Relaxed point defects in AlLiZn6O8 (Pmn21)

Each is one defect in a periodic cell, named by the atoms that it adds and removes. Nearby atoms may have rearranged, and its site needn't be the most stable one. Unless it was free, the lattice is the bulk crystal's, which may come from another functional.

O in place of one Li atom (Al8Li7O65Zn48, charge -3), loosely relaxed in r2SCAN+rVV10:
128
Lattice="6.3963 0 10.2331 -6.3963 0 10.2331 6.3963 -11.0045 0" pbc="T T T"
O 0.025 -1.338 1.509
O 4.433 -9.005 1.763
O 3.197 -6.381 2.024
O 1.64 -3.601 2.002
Zn 1.575 -1.648 2.517
Zn 4.832 -7.369 2.584
Zn 3.203 -4.549 2.595
O 5.218 -10.855 3.471
O 3.069 -10.044 4.435
O 1.318 -1.565 4.448
O 1.596 -7.365 4.538
O 4.784 -7.327 4.546
O 0.014 -4.574 4.532
O 3.124 -4.465 4.565
O -1.609 -1.924 4.692
Al -0.261 -0.682 4.904
Zn 4.791 -9.268 5.031
Li 3.086 -0.834 5.029
Zn 8.154 -9.167 5.139
Zn 3.175 -6.371 5.11
Zn 6.406 -6.447 5.148
Zn 4.783 -3.595 5.081
Zn 1.504 -3.415 5.076
O 6.526 -9.995 5.362
O -0.089 -1.028 6.797
O 4.799 -3.636 7.047
O 3.175 -0.733 7.008
O 1.665 -9.283 7.118
O 4.573 -9.218 7.115
O 6.42 -6.452 7.123
O 0.02 -6.444 7.076
O 3.197 -6.394 7.089
O 1.609 -3.579 7.056
O -3.227 -0.746 7.063
O 8.3 -9.174 7.15
O -1.634 -3.699 7.195
Li 6.426 -10.104 7.286
Zn -1.632 -1.765 7.612
Zn 4.746 -1.751 7.562
Zn 1.521 -1.664 7.586
Al 3.162 -10.086 7.658
Al 9.664 -10.098 7.684
Zn 1.62 -7.407 7.667
Zn 4.792 -7.398 7.677
Zn 0.039 -4.565 7.679
Zn 6.384 -4.571 7.706
Zn 3.182 -4.538 7.67
Zn 8.012 -7.396 7.78
O 3.207 -10.102 9.43
O 9.666 -10.149 9.429
O 4.914 -1.751 9.495
O -4.88 -1.748 9.507
O 0.03 -10.287 9.579
O 6.466 -10.233 9.616
O -1.562 -7.362 9.588
O 1.617 -7.39 9.636
O 3.223 -4.531 9.643
O -1.468 -1.722 9.623
O 1.478 -1.72 9.59
O 4.833 -7.37 9.66
O 8.03 -7.431 9.739
O -3.213 -4.567 9.701
O 0.032 -4.566 9.654
O 6.409 -4.578 9.668
Al 6.407 -0.978 10.085
Zn 1.593 -9.294 10.228
Zn 4.849 -9.282 10.16
Zn 11.262 -9.275 10.193
Zn 0.021 -6.434 10.227
Zn 3.217 -6.419 10.236
Zn -1.59 -3.594 10.208
Zn 1.624 -3.563 10.231
Li -3.195 -0.891 10.154
Al 0.014 -0.898 10.174
Li 3.233 -0.905 10.2
Zn 9.643 -6.464 10.307
Zn 6.44 -6.439 10.289
Zn 7.987 -3.554 10.284
Zn 4.825 -3.549 10.281
Zn 8.113 -9.352 10.356
O 0.003 -0.936 11.947
O 1.888 -9.206 12.127
O 3.214 -0.801 12.124
O 4.764 -9.292 12.166
O 0.035 -6.42 12.193
O 3.235 -6.421 12.198
O -1.591 -3.612 12.192
O 1.619 -3.597 12.201
O 4.795 -3.637 12.224
O -3.171 -0.744 12.153
O 8.201 -9.411 12.3
O 6.465 -6.476 12.257
Al 3.268 -10.076 12.731
Li 6.483 -10.141 12.741
Zn -1.592 -1.731 12.741
Zn 1.642 -1.684 12.747
Zn 8.088 -7.548 12.783
Zn 1.613 -7.424 12.767
Zn 4.831 -7.419 12.77
Zn 0.022 -4.555 12.779
Zn 3.214 -4.564 12.803
Zn 6.419 -4.559 12.791
Al 9.988 -10.235 12.946
Zn 4.871 -1.684 12.88
O 3.251 -10.064 14.5
O 6.36 -10.255 14.725
O 1.614 -7.326 14.727
O -0.023 -4.583 14.748
O -1.517 -1.716 14.73
O 1.423 -1.738 14.729
O 4.813 -7.39 14.76
O 3.169 -4.59 14.768
Zn 4.814 -9.26 15.344
Zn 6.414 -6.414 15.329
Zn 1.589 -3.604 15.308
Al -0.035 -0.912 15.294
Li 3.188 -0.884 15.309
Zn 7.918 -9.234 15.351
Zn 3.211 -6.436 15.363
Zn 4.789 -3.711 15.45
O -0.023 -0.925 17.056
O 4.746 -9.3 17.317
O 3.2 -6.433 17.325
O 1.589 -3.648 17.281
Zn 1.597 -1.76 17.796
Li 6.411 -10.143 17.859
Zn 4.808 -7.405 17.873
Zn 3.146 -4.605 17.973

O in place of one Li atom (Al8Li7O65Zn48, charge -2, atomic moments summing to 0.9 μB), loosely relaxed in r2SCAN+rVV10:
128
Lattice="6.3963 0 10.2331 -6.3963 0 10.2331 6.3963 -11.0045 0" pbc="T T T"
O 0.031 -1.34 1.523
O 4.574 -9.094 1.869
O 3.207 -6.4 2.002
O 1.645 -3.618 1.99
Zn 1.598 -1.676 2.511
Zn 4.833 -7.364 2.585
Zn 3.214 -4.562 2.58
O -1.179 -0.004 3.475
O 3.115 -10.035 4.421
O 1.597 -7.37 4.532
O 0.013 -4.57 4.521
O 1.338 -1.582 4.451
O 4.775 -7.299 4.551
O 3.135 -4.464 4.551
O -1.59 -1.891 4.639
Li 3.113 -0.841 5.037
Al -0.199 -0.719 4.959
Zn 4.739 -9.188 5.12
Zn 8.151 -9.162 5.135
Zn 3.161 -6.354 5.116
Zn 6.407 -6.428 5.147
Zn 4.787 -3.587 5.083
Zn 1.523 -3.438 5.074
O 6.478 -9.973 5.209
O -0.078 -0.987 6.799
O 4.795 -3.633 7.05
O 3.176 -0.733 7.018
O 1.676 -9.28 7.115
O 4.585 -9.211 7.139
O 8.252 -9.206 7.141
O 6.415 -6.45 7.122
O 0.008 -6.442 7.077
O 3.183 -6.393 7.09
O -1.628 -3.666 7.149
O 1.599 -3.575 7.053
O -3.215 -0.736 7.059
Li 6.418 -10.076 7.286
Zn -1.623 -1.749 7.626
Zn 1.532 -1.671 7.595
Zn 4.753 -1.747 7.569
Al 3.163 -10.082 7.678
Al 9.65 -10.095 7.686
Zn 1.606 -7.402 7.677
Zn 4.782 -7.371 7.697
Zn 0.027 -4.563 7.674
Zn 6.388 -4.566 7.694
Zn 3.177 -4.533 7.669
Zn 8.01 -7.398 7.759
O 3.202 -10.102 9.444
O 9.664 -10.132 9.439
O 4.912 -1.751 9.509
O -4.879 -1.747 9.512
O 0.022 -10.287 9.592
O 6.451 -10.227 9.623
O -1.568 -7.382 9.618
O 1.605 -7.396 9.641
O 0.021 -4.567 9.643
O 3.212 -4.536 9.641
O -1.462 -1.717 9.62
O 1.477 -1.715 9.593
O 4.823 -7.369 9.67
O 8.025 -7.423 9.722
O -3.203 -4.558 9.682
O 6.413 -4.58 9.659
Al 6.41 -0.981 10.092
Zn 1.584 -9.295 10.244
Zn 4.835 -9.276 10.178
Zn 11.255 -9.28 10.235
Zn 0.015 -6.431 10.232
Zn 3.201 -6.423 10.236
Zn -1.587 -3.589 10.214
Zn 1.613 -3.567 10.22
Li -3.195 -0.892 10.166
Al 0.014 -0.894 10.181
Li 3.231 -0.906 10.194
Zn 8.087 -9.333 10.313
Zn 6.433 -6.438 10.278
Zn 9.634 -6.447 10.281
Zn 4.821 -3.568 10.251
Zn 7.992 -3.56 10.269
O 0.013 -0.929 11.953
O 1.879 -9.216 12.144
O 4.764 -9.296 12.18
O 6.46 -6.486 12.247
O 0.035 -6.421 12.197
O 3.229 -6.432 12.198
O 4.793 -3.666 12.207
O -1.588 -3.609 12.191
O 1.617 -3.602 12.191
O 3.223 -0.817 12.156
O -3.166 -0.748 12.162
O 8.238 -9.391 12.272
Al 3.266 -10.079 12.744
Li 6.486 -10.134 12.741
Zn -1.584 -1.731 12.747
Zn 8.077 -7.521 12.783
Zn 1.607 -7.429 12.776
Zn 4.823 -7.42 12.773
Zn 0.02 -4.558 12.779
Zn 3.198 -4.583 12.793
Zn 6.43 -4.576 12.778
Zn 4.861 -1.772 12.813
Zn 1.628 -1.709 12.753
Al 9.864 -10.203 12.901
O 3.25 -10.068 14.514
O 6.381 -10.246 14.726
O 1.612 -7.32 14.739
O -0.019 -4.57 14.746
O -1.503 -1.709 14.732
O 1.438 -1.726 14.734
O 4.813 -7.385 14.76
O 3.172 -4.575 14.76
Zn 4.822 -9.257 15.343
Zn 6.412 -6.416 15.333
Zn 1.587 -3.598 15.312
Al -0.026 -0.905 15.301
Li 3.173 -0.877 15.322
Zn 7.937 -9.234 15.361
Zn 3.215 -6.428 15.363
Zn 4.791 -3.709 15.417
O -0.017 -0.916 17.064
O 4.726 -9.291 17.316
O 3.203 -6.433 17.328
O 1.596 -3.641 17.281
Zn 1.603 -1.755 17.801
Li 6.404 -10.133 17.872
Zn 4.806 -7.407 17.897
Zn 3.162 -4.594 17.954

O in place of one Zn atom (Al8Li8O65Zn47, charge +2), loosely relaxed in r2SCAN+rVV10:
128
Lattice="6.3963 0 10.2331 -6.3963 0 10.2331 6.3963 -11.0045 0" pbc="T T T"
O 0.011 -0.929 1.763
O 3.192 -6.465 1.939
O 4.656 -9.314 1.957
O 1.657 -3.62 1.987
Li 6.396 -10.114 2.517
Zn 4.781 -7.453 2.545
Zn 3.13 -4.689 2.617
Zn 1.602 -1.726 2.567
O 3.183 -10.089 4.314
O 6.387 -10.233 4.512
O 1.58 -7.387 4.521
O 4.759 -7.384 4.511
O -0.03 -4.57 4.531
O -1.48 -1.723 4.537
O 1.46 -1.708 4.535
O 3.144 -4.558 4.558
Zn 6.367 -6.465 5.029
Zn 4.782 -9.275 5.104
Zn 7.99 -9.264 5.094
Zn 1.543 -3.57 5.133
Al -0.014 -0.893 5.111
Li 3.162 -0.847 5.112
Zn 3.168 -6.444 5.151
Zn 4.635 -3.493 5.162
O -0.007 -0.903 6.881
O 6.381 -6.409 6.985
O 1.725 -9.276 7.089
O 4.663 -9.272 7.078
O 8.116 -9.27 7.069
O -0.004 -6.46 7.081
O 3.194 -6.42 7.101
O -1.616 -3.612 7.137
O 1.604 -3.604 7.092
O 4.782 -3.599 7.082
O -3.205 -0.76 7.08
O 3.19 -0.752 7.082
Li 6.392 -10.105 7.638
Zn 7.966 -7.397 7.635
Zn 0.016 -4.588 7.645
Al 3.196 -10.091 7.665
Al 9.583 -10.084 7.661
Zn 1.597 -7.412 7.675
Zn 4.805 -7.399 7.654
Zn 3.187 -4.566 7.7
Zn 6.379 -4.565 7.681
Zn -1.603 -1.709 7.663
Zn 1.594 -1.723 7.675
Zn 4.79 -1.709 7.69
O 3.204 -10.099 9.433
O 9.589 -10.087 9.429
O 6.393 -10.256 9.628
O 0.001 -10.239 9.644
O -1.591 -7.381 9.63
O 1.601 -7.386 9.638
O 4.817 -7.389 9.621
O 7.971 -7.387 9.606
O 0.041 -4.6 9.638
O 6.404 -4.57 9.638
O -4.924 -1.724 9.642
O 1.458 -1.744 9.647
O 3.205 -4.552 9.662
O -3.19 -4.541 9.678
O -1.473 -1.742 9.683
O 4.928 -1.724 9.656
Zn -1.557 -3.62 10.03
Zn 1.605 -9.27 10.219
Zn 4.801 -9.266 10.213
Zn 7.988 -9.265 10.205
Zn 11.187 -9.269 10.22
Zn 9.578 -6.455 10.202
Zn 3.212 -6.441 10.224
Zn 6.395 -6.43 10.238
Zn 4.804 -3.591 10.24
Zn 7.984 -3.58 10.244
Li -3.206 -0.887 10.205
Al 0.009 -0.909 10.227
Li 3.198 -0.889 10.205
Al 6.399 -0.905 10.227
Zn 0.002 -6.439 10.255
Zn 1.6 -3.606 10.285
O 0.014 -0.915 11.996
O 0.005 -6.717 12.125
O 1.753 -9.315 12.188
O 4.687 -9.302 12.194
O 8.118 -9.295 12.184
O 3.233 -6.451 12.194
O 6.411 -6.452 12.207
O 4.817 -3.626 12.213
O 1.795 -3.519 12.186
O -3.164 -0.796 12.208
O 3.214 -0.761 12.192
O -1.44 -3.72 12.593
Al 3.217 -10.11 12.778
Li 6.411 -10.1 12.763
Al 9.584 -10.103 12.779
Zn 1.637 -7.44 12.773
Zn 4.818 -7.436 12.792
Zn 7.991 -7.445 12.789
Zn 3.221 -4.612 12.79
Zn 6.414 -4.581 12.799
Zn 1.62 -1.714 12.79
Zn 4.801 -1.735 12.788
Zn -1.544 -1.626 12.852
O -0.277 -4.411 13.025
O 3.196 -10.084 14.543
O -0.17 -4.478 14.533
O 1.589 -7.37 14.741
O 6.389 -10.231 14.751
O 4.794 -7.388 14.757
O 3.175 -4.552 14.766
O -1.494 -1.674 14.799
O 1.438 -1.704 14.762
Zn 4.788 -9.264 15.347
Zn 7.99 -9.265 15.348
Zn 6.384 -6.432 15.344
Zn 1.618 -3.547 15.294
Li 3.196 -0.873 15.324
Zn 3.199 -6.435 15.356
Zn 4.779 -3.585 15.38
Al -0.009 -0.876 15.375
O -0.005 -0.895 17.133
O 4.661 -9.274 17.319
O 3.185 -6.419 17.321
O 1.568 -3.616 17.251
Li 6.391 -10.1 17.896
Zn 4.783 -7.407 17.898
Zn 3.154 -4.568 17.9
Zn 1.591 -1.734 17.899

O in place of one Zn atom (Al8Li8O65Zn47, charge +1, atomic moments summing to 0.9 μB), loosely relaxed in r2SCAN+rVV10:
128
Lattice="6.3963 0 10.2331 -6.3963 0 10.2331 6.3963 -11.0045 0" pbc="T T T"
O 0.015 -0.924 1.763
O 3.193 -6.46 1.935
O 4.659 -9.316 1.958
O 1.664 -3.613 1.988
Li 6.398 -10.109 2.516
Zn 4.78 -7.447 2.539
Zn 3.14 -4.682 2.616
Zn 1.6 -1.727 2.57
O 3.184 -10.095 4.313
O 6.387 -10.232 4.515
O 1.579 -7.393 4.519
O 4.756 -7.385 4.513
O -0.034 -4.57 4.533
O -1.48 -1.72 4.54
O 1.458 -1.706 4.54
O 3.138 -4.552 4.561
Zn 6.364 -6.452 5.008
Zn 4.781 -9.269 5.101
Zn 7.99 -9.257 5.091
Zn 3.165 -6.442 5.146
Zn 1.535 -3.574 5.138
Al -0.016 -0.891 5.115
Li 3.162 -0.848 5.111
Zn 4.632 -3.493 5.159
O -0.01 -0.902 6.885
O 6.38 -6.41 6.977
O 1.727 -9.286 7.086
O 4.661 -9.277 7.078
O 8.116 -9.273 7.07
O -0.006 -6.462 7.082
O 3.192 -6.422 7.098
O -1.618 -3.61 7.131
O 1.593 -3.602 7.099
O 4.782 -3.596 7.081
O -3.204 -0.766 7.082
O 3.19 -0.755 7.08
Li 6.392 -10.104 7.64
Zn 4.803 -7.398 7.647
Zn 7.965 -7.394 7.629
Al 3.196 -10.096 7.667
Al 9.583 -10.087 7.662
Zn 1.595 -7.415 7.679
Zn 0.007 -4.596 7.663
Zn 3.182 -4.569 7.692
Zn 6.377 -4.57 7.676
Zn -1.602 -1.717 7.672
Zn 1.592 -1.724 7.677
Zn 4.79 -1.711 7.692
O 3.204 -10.108 9.434
O 9.589 -10.095 9.427
O 6.393 -10.253 9.627
O 0.001 -10.244 9.639
O -1.595 -7.389 9.629
O 1.606 -7.396 9.637
O 4.819 -7.393 9.616
O 7.973 -7.388 9.602
O 6.407 -4.571 9.632
O -4.924 -1.726 9.642
O 1.46 -1.733 9.647
O 0.028 -4.598 9.651
O 3.207 -4.551 9.652
O -3.189 -4.535 9.678
O -1.471 -1.745 9.69
O 4.93 -1.724 9.656
Zn -1.555 -3.625 10.08
Zn 1.603 -9.269 10.222
Zn 4.798 -9.264 10.213
Zn 7.993 -9.263 10.203
Zn 11.191 -9.267 10.22
Zn 9.585 -6.453 10.196
Zn 3.209 -6.44 10.22
Zn 6.394 -6.43 10.237
Zn 4.802 -3.597 10.244
Zn 7.982 -3.585 10.249
Li -3.204 -0.891 10.209
Al 0.009 -0.905 10.23
Li 3.198 -0.892 10.208
Al 6.4 -0.905 10.228
Zn 0.006 -6.446 10.269
Zn 1.597 -3.608 10.27
O 0.017 -0.907 11.998
O 1.754 -9.326 12.192
O 4.688 -9.304 12.195
O 8.121 -9.297 12.183
O 0.014 -6.714 12.152
O 3.239 -6.453 12.191
O 6.415 -6.454 12.204
O 4.829 -3.622 12.214
O 1.809 -3.506 12.171
O -3.164 -0.798 12.209
O 3.217 -0.76 12.19
O -1.46 -3.696 12.568
Al 3.218 -10.113 12.778
Li 6.414 -10.097 12.762
Al 9.589 -10.104 12.777
Zn 1.653 -7.44 12.771
Zn 4.821 -7.433 12.79
Zn 7.996 -7.442 12.786
Zn 3.231 -4.613 12.79
Zn 6.421 -4.58 12.799
Zn 1.622 -1.71 12.792
Zn 4.804 -1.74 12.787
Zn -1.542 -1.631 12.849
O -0.286 -4.395 13.014
O 3.195 -10.088 14.545
O -0.181 -4.47 14.538
O 1.59 -7.368 14.749
O 6.39 -10.23 14.75
O 4.793 -7.391 14.758
O 3.169 -4.547 14.769
O -1.494 -1.669 14.801
O 1.437 -1.701 14.765
Zn 4.788 -9.261 15.346
Zn 7.993 -9.264 15.347
Zn 6.385 -6.434 15.347
Zn 1.596 -3.557 15.278
Li 3.195 -0.876 15.324
Zn 3.201 -6.431 15.353
Zn 4.777 -3.587 15.375
Al -0.009 -0.873 15.375
O -0.004 -0.896 17.134
O 1.566 -3.617 17.245
O 4.66 -9.28 17.317
O 3.184 -6.415 17.321
Li 6.392 -10.099 17.896
Zn 4.782 -7.407 17.902
Zn 3.156 -4.565 17.901
Zn 1.591 -1.741 17.898

O in place of one Zn atom (Al8Li8O65Zn47, charge -1, atomic moments summing to 0.9 μB), loosely relaxed in r2SCAN+rVV10:
128
Lattice="6.3963 0 10.2331 -6.3963 0 10.2331 6.3963 -11.0045 0" pbc="T T T"
O 0.019 -0.897 1.741
O 3.195 -6.429 1.941
O 1.61 -3.607 1.949
O 4.688 -9.259 1.971
Li 6.402 -10.111 2.529
Zn 1.606 -1.735 2.537
Zn 4.795 -7.382 2.562
Zn 3.187 -4.584 2.563
O 3.217 -10.079 4.319
O 6.401 -10.246 4.513
O 1.597 -7.393 4.524
O 4.8 -7.399 4.523
O 0.031 -4.578 4.535
O 3.193 -4.547 4.517
O -1.45 -1.719 4.528
O 1.483 -1.712 4.509
Zn 4.811 -9.263 5.121
Zn 7.994 -9.277 5.124
Zn 3.205 -6.419 5.113
Zn 6.388 -6.408 5.111
Zn 1.619 -3.576 5.112
Zn 4.812 -3.595 5.099
Al 0.018 -0.907 5.109
Li 3.203 -0.897 5.099
O 0.025 -0.917 6.87
O 1.734 -9.288 7.083
O 4.672 -9.285 7.093
O 8.122 -9.296 7.098
O 6.386 -6.461 7.084
O 0.001 -6.448 7.118
O 3.194 -6.422 7.065
O -1.582 -3.613 7.12
O 1.619 -3.607 7.068
O 4.784 -3.601 7.057
O -3.184 -0.762 7.076
O 3.198 -0.765 7.06
Zn 0.049 -4.553 7.615
Zn 6.401 -4.553 7.624
Al 3.202 -10.102 7.666
Li 6.401 -10.134 7.672
Al 9.59 -10.117 7.675
Zn 1.628 -7.41 7.666
Zn 4.778 -7.396 7.691
Zn 7.977 -7.419 7.682
Zn 3.198 -4.556 7.749
Zn 1.615 -1.763 7.749
Zn -1.575 -1.718 7.66
Zn 4.788 -1.743 7.666
O 3.197 -10.104 9.432
O 9.603 -10.1 9.439
O 0.007 -10.235 9.634
O -1.617 -7.403 9.64
O 1.613 -7.422 9.636
O -0.208 -4.661 9.639
O -3.254 -4.557 9.58
O 3.311 -4.63 9.632
O 6.407 -4.573 9.597
O -4.913 -1.715 9.602
O -1.476 -1.698 9.639
O 4.948 -1.716 9.638
O 1.514 -1.594 9.636
O 6.372 -10.248 9.653
O 4.799 -7.428 9.655
O 7.967 -7.415 9.654
Zn 1.614 -9.29 10.236
Zn 4.794 -9.284 10.241
Zn 7.986 -9.305 10.222
Zn 11.186 -9.288 10.228
Zn 0.014 -6.567 10.244
Zn 3.199 -6.403 10.242
Zn 6.368 -6.415 10.213
Zn 9.563 -6.425 10.201
Zn 4.765 -3.594 10.214
Zn 7.954 -3.586 10.212
Zn -1.777 -3.501 10.242
Li -3.199 -0.875 10.188
Al 0.028 -0.932 10.232
Li 3.193 -0.947 10.212
Al 6.412 -0.908 10.204
O 0.674 -3.92 10.525
O -0.005 -0.894 12.003
O 1.73 -9.279 12.212
O 4.668 -9.292 12.222
O 8.138 -9.288 12.208
O 3.207 -6.456 12.22
O 6.4 -6.458 12.199
O 0.003 -6.44 12.185
O -1.649 -3.599 12.187
O 4.844 -3.603 12.199
O -3.194 -0.755 12.184
O 3.242 -0.731 12.193
Zn 0.045 -4.505 12.648
Al 3.197 -10.099 12.792
Li 6.398 -10.112 12.767
Al 9.62 -10.079 12.786
Zn 1.6 -7.396 12.808
Zn 4.805 -7.418 12.801
Zn 8.001 -7.413 12.781
Zn 3.264 -4.592 12.762
Zn 6.415 -4.582 12.795
O 1.682 -3.561 12.808
Zn -1.587 -1.727 12.795
Zn 1.621 -1.667 12.766
Zn 4.816 -1.738 12.777
O 3.191 -10.104 14.558
O -0.065 -4.606 14.688
O 6.388 -10.221 14.756
O 1.584 -7.406 14.775
O 4.817 -7.409 14.777
O 3.292 -4.603 14.806
O -1.461 -1.704 14.764
O 1.495 -1.62 14.803
Zn 1.603 -3.593 15.085
Zn 8.005 -9.275 15.335
Li 3.209 -0.879 15.321
Zn 4.786 -9.28 15.354
Zn 3.198 -6.452 15.354
Zn 6.403 -6.434 15.358
Zn 4.827 -3.588 15.361
Al 0.003 -0.883 15.358
O -0.016 -0.881 17.125
O 1.586 -3.609 17.167
O 4.66 -9.287 17.329
O 3.184 -6.447 17.329
Zn 3.153 -4.556 17.818
Zn 1.596 -1.766 17.827
Li 6.397 -10.109 17.886
Zn 4.779 -7.412 17.901

O in place of one Al atom (Al7Li8O65Zn48, charge +1), loosely relaxed in r2SCAN+rVV10:
128
Lattice="6.3963 0 10.2331 -6.3963 0 10.2331 6.3963 -11.0045 0" pbc="T T T"
O 0.002 -0.893 1.752
O 4.677 -9.281 1.978
O 3.207 -6.424 1.963
O 1.61 -3.606 1.953
Li 6.398 -10.11 2.547
Zn 3.204 -4.565 2.543
Zn 1.588 -1.735 2.536
Zn 4.796 -7.407 2.57
O 3.214 -10.097 4.35
O 6.399 -10.25 4.545
O 4.803 -7.398 4.542
O -0.001 -4.575 4.508
O 3.209 -4.541 4.514
O -1.469 -1.726 4.51
O 1.474 -1.724 4.51
O 1.598 -7.384 4.551
Zn 4.807 -9.267 5.137
Zn 7.99 -9.267 5.139
Zn 3.206 -6.415 5.121
Zn 6.395 -6.426 5.126
Zn 1.595 -3.599 5.094
Zn 4.808 -3.579 5.102
Al 0.002 -0.926 5.093
Li 3.197 -0.896 5.079
O 0.003 -0.965 6.869
O -3.192 -0.763 7.047
O 3.199 -0.761 7.044
O 1.742 -9.291 7.091
O 4.7 -9.313 7.128
O 8.098 -9.312 7.13
O 0 -6.464 7.098
O 6.396 -6.459 7.099
O 3.208 -6.438 7.09
O -1.605 -3.623 7.066
O 1.603 -3.625 7.059
O 4.789 -3.605 7.068
Li 6.399 -10.179 7.576
Al 3.204 -10.113 7.667
Al 9.595 -10.112 7.666
Zn 1.605 -7.415 7.675
Zn 4.798 -7.42 7.679
Zn 7.995 -7.42 7.68
Zn 0 -4.579 7.668
Zn 3.197 -4.572 7.668
Zn 6.394 -4.567 7.664
Zn -1.593 -1.746 7.682
Zn 1.601 -1.747 7.68
Zn 4.796 -1.73 7.661
O 3.186 -10.108 9.438
O 9.612 -10.11 9.438
O 0.003 -10.25 9.62
O -1.597 -7.408 9.647
O 1.6 -7.408 9.647
O -3.207 -4.589 9.639
O -0.001 -4.593 9.639
O 3.208 -4.592 9.637
O 6.396 -4.593 9.634
O -1.784 -1.838 9.563
O 1.8 -1.844 9.556
O -4.943 -1.73 9.63
O 4.951 -1.731 9.63
O 7.975 -7.451 9.661
O 4.821 -7.45 9.659
O 6.398 -10.357 9.971
Zn 1.58 -9.273 10.235
Zn 11.217 -9.275 10.233
Zn 3.206 -6.454 10.23
Zn 9.59 -6.454 10.229
Zn 0.001 -6.446 10.231
Zn 6.397 -6.439 10.238
Zn -1.593 -3.607 10.2
Zn 1.594 -3.608 10.199
Zn 4.795 -3.6 10.209
Zn 7.994 -3.6 10.21
Li -3.269 -0.885 10.212
Li 3.275 -0.887 10.212
Al 6.4 -0.909 10.217
Zn 4.674 -9.266 10.318
Zn 8.125 -9.268 10.318
O 0 -0.704 10.458
O -0.001 -0.726 11.911
O 1.721 -9.281 12.212
O -0.002 -6.461 12.204
O 6.395 -6.454 12.209
O 3.185 -6.422 12.197
O -1.586 -3.602 12.18
O 1.582 -3.601 12.179
O 4.782 -3.606 12.185
O -3.206 -0.731 12.191
O 3.209 -0.733 12.192
O 4.648 -9.256 12.261
O 8.146 -9.259 12.262
Zn -1.666 -1.757 12.73
Zn 1.666 -1.756 12.73
Al 3.178 -10.083 12.824
Al 9.618 -10.085 12.823
Li 6.397 -9.936 12.817
Zn 1.597 -7.407 12.804
Zn 4.779 -7.361 12.826
Zn 8.009 -7.364 12.824
Zn -0.001 -4.59 12.787
Zn 3.188 -4.564 12.779
Zn 6.394 -4.562 12.773
Zn 4.813 -1.736 12.769
O 3.188 -10.096 14.583
O 6.399 -10.225 14.739
O 3.189 -4.539 14.749
O -1.45 -1.709 14.683
O 1.454 -1.708 14.684
O 1.592 -7.398 14.776
O 4.794 -7.383 14.786
O 0.001 -4.572 14.752
Zn 1.589 -3.579 15.336
Zn 4.801 -3.598 15.334
Al 0.002 -0.895 15.311
Li 3.206 -0.896 15.313
Zn 4.792 -9.261 15.354
Zn 8.006 -9.263 15.354
Zn 3.185 -6.413 15.356
Zn 6.395 -6.421 15.362
O 0.003 -0.918 17.075
O 4.661 -9.288 17.325
O 3.187 -6.436 17.325
O 1.604 -3.605 17.303
Li 6.399 -10.121 17.867
Zn 4.79 -7.412 17.908
Zn 3.195 -4.571 17.902
Zn 1.604 -1.73 17.894
